Relaxed structures: La2ZnIn

One point defect at a time was put into La2ZnIn: In-on-Zn antisite; In vacancy. The perfect cell has 32 atoms. Its lattice was held, and the atoms relaxed.

La2ZnIn (P4/mmm), relaxed in PBEsol:
{"group": "P4/mmm", "cell": {"a": 3.759, "c": 7.708}, "sites": [["In", "1d", 0.5, 0.5, 0.5], ["La", "2g", 0, 0, 0.2293], ["Zn", "1c", 0.5, 0.5, 0]]}

La2ZnIn (P4/mmm), relaxed in r2SCAN+D3(BJ):
{"group": "P4/mmm", "cell": {"a": 3.808, "c": 7.743}, "sites": [["In", "1d", 0.5, 0.5, 0.5], ["La", "2g", 0, 0, 0.2283], ["Zn", "1c", 0.5, 0.5, 0]]}

A neutral In-on-Zn antisite in La2ZnIn (P4/mmm), 32-atom cell, relaxed in r2SCAN:
{"group": "I4/mmm", "cell": {"a": 10.858, "c": 15.578}, "sites": [["In", "2a", 0, 0, 0], ["In", "4d", 0, 0.5, 0.25], ["In", "4e", 0, 0, 0.2501], ["In", "8f", 0.25, 0.25, 0.25], ["La", "16n", 0, 0.2489, 0.3866], ["La", "16n", 0, 0.2566, 0.1184], ["Zn", "2b", 0, 0, 0.5], ["Zn", "4c", 0, 0.5, 0], ["Zn", "8h", 0.2491, 0.2491, 0]]}

A neutral In-on-Zn antisite in La2ZnIn (P4/mmm), 32-atom cell, relaxed in PBEsol:
{"group": "I4/mmm", "cell": {"a": 10.632, "c": 15.416}, "sites": [["In", "2a", 0, 0, 0], ["In", "4d", 0, 0.5, 0.25], ["In", "4e", 0, 0, 0.2501], ["In", "8f", 0.25, 0.25, 0.25], ["La", "16n", 0, 0.2491, 0.3868], ["La", "16n", 0, 0.2568, 0.1184], ["Zn", "2b", 0, 0, 0.5], ["Zn", "4c", 0, 0.5, 0], ["Zn", "8h", 0.2478, 0.2478, 0]]}

A neutral In-on-Zn antisite in La2ZnIn (P4/mmm), 32-atom cell, relaxed in r2SCAN+D3(BJ):
{"group": "I4/mmm", "cell": {"a": 10.77, "c": 15.487}, "sites": [["In", "2a", 0, 0, 0], ["In", "4d", 0, 0.5, 0.25], ["In", "4e", 0, 0, 0.25], ["In", "8f", 0.25, 0.25, 0.25], ["La", "16n", 0, 0.2489, 0.3871], ["La", "16n", 0, 0.2568, 0.1182], ["Zn", "2b", 0, 0, 0.5], ["Zn", "4c", 0, 0.5, 0], ["Zn", "8h", 0.2483, 0.2483, 0]]}

A neutral In vacancy in La2ZnIn (P4/mmm), 32-atom cell, relaxed in r2SCAN (doubtful: the result may have an error that comes from the set-up or the analysis):
{"group": "I4/mmm", "cell": {"a": 10.858, "c": 15.578}, "sites": [["In", "2b", 0, 0, 0.5], ["In", "4c", 0, 0.5, 0], ["In", "8h", 0.2464, 0.2464, 0.5], ["La", "16n", 0, 0.2471, 0.1327], ["La", "16n", 0, 0.2527, 0.3633], ["Zn", "4d", 0, 0.5, 0.25], ["Zn", "4e", 0, 0, 0.2503], ["Zn", "8f", 0.25, 0.25, 0.25]]}

A neutral In vacancy in La2ZnIn (P4/mmm), 32-atom cell, relaxed in PBEsol (doubtful: the result may have an error that comes from the set-up or the analysis):
{"group": "I4/mmm", "cell": {"a": 10.632, "c": 15.416}, "sites": [["In", "2b", 0, 0, 0.5], ["In", "4c", 0, 0.5, 0], ["In", "8h", 0.2447, 0.2447, 0.5], ["La", "16n", 0, 0.2442, 0.1311], ["La", "16n", 0, 0.254, 0.3629], ["Zn", "4d", 0, 0.5, 0.25], ["Zn", "4e", 0, 0, 0.2526], ["Zn", "8f", 0.25, 0.25, 0.25]]}

A neutral In vacancy in La2ZnIn (P4/mmm), 32-atom cell, relaxed in r2SCAN+D3(BJ) (doubtful: the result may have an error that comes from the set-up or the analysis):
{"group": "I4/mmm", "cell": {"a": 10.77, "c": 15.487}, "sites": [["In", "2b", 0, 0, 0.5], ["In", "4c", 0, 0.5, 0], ["In", "8h", 0.2459, 0.2459, 0.5], ["La", "16n", 0, 0.2458, 0.1324], ["La", "16n", 0, 0.2534, 0.3627], ["Zn", "4d", 0, 0.5, 0.25], ["Zn", "4e", 0, 0, 0.2514], ["Zn", "8f", 0.25, 0.25, 0.25]]}
